Relaxed crystal structures

InSb (P63mc), relaxed in HSEsol:
{"group": "P6_3mc", "cell": {"a": 4.568, "c": 7.508}, "sites": [["In", "2b", "1/3", "2/3", 0], ["Sb", "2b", "1/3", "2/3", 0.3743]]}

Al2SbAs (P-4m2), relaxed in HSEsol:
{"group": "P-4m2", "cell": {"a": 4.161, "c": 5.894}, "sites": [["Al", "2g", 0, 0.5, 0.2312], ["As", "1a", 0, 0, 0], ["Sb", "1c", 0.5, 0.5, 0.5]]}

ZnAl2Sb2Te (Imm2), relaxed in HSEsol:
{"group": "Imm2", "cell": {"a": 4.321, "b": 12.953, "c": 6.114}, "sites": [["Zn", "2a", 0, 0, 0], ["Al", "4d", 0, 0.3301, 0.011], ["Te", "2b", 0, 0.5, 0.7619], ["Sb", "4d", 0, 0.1655, 0.7579]]}

MgAl2Sb2Te (Imm2), relaxed in HSEsol:
{"group": "Imm2", "cell": {"a": 4.357, "b": 13.2, "c": 6.3}, "sites": [["Mg", "2a", 0, 0, 0], ["Al", "4d", 0, 0.3263, 0.0042], ["Te", "2b", 0, 0.5, 0.7817], ["Sb", "4d", 0, 0.1713, 0.7415]]}

BeAl2Sb2Te (Imm2), relaxed in HSEsol:
{"group": "Imm2", "cell": {"a": 4.233, "b": 12.643, "c": 5.932}, "sites": [["Be", "2a", 0, 0, 0], ["Al", "4d", 0, 0.3314, 0.0032], ["Te", "2b", 0, 0.5, 0.7282], ["Sb", "4d", 0, 0.1559, 0.7632]]}

ZnAlSbTe (Pmm2), relaxed in HSEsol:
{"group": "Pmm2", "cell": {"a": 4.315, "b": 4.337, "c": 6.08}, "sites": [["Zn", "1a", 0, 0, 0], ["Te", "1c", 0.5, 0, 0.2656], ["Al", "1d", 0.5, 0.5, 0.5283], ["Sb", "1b", 0, 0.5, 0.771]]}

LiSi2Sb3 (Imm2), relaxed in HSEsol:
{"group": "Imm2", "cell": {"a": 4.147, "b": 12.674, "c": 6.172}, "sites": [["Li", "2a", 0, 0, 0], ["Si", "4d", 0, 0.3338, -0.0196], ["Sb", "2b", 0, 0.5, 0.7568], ["Sb", "4d", 0, 0.1689, 0.736]]}

ZnAl2Sb2Te (Cm), relaxed in HSEsol:
{"group": "Cm", "cell": {"a": 14.355, "b": 4.344, "c": 6.083, "beta": 115.21}, "sites": [["Zn", "2a", 0, 0, 0], ["Al", "2a", 0.3449, 0, 0.3318], ["Al", "2a", 0.6721, 0, 0.6401], ["Te", "2a", 0.1726, 0, 0.9085], ["Sb", "2a", 0.5061, 0, 0.2343], ["Sb", "2a", 0.841, 0, 0.5743]]}
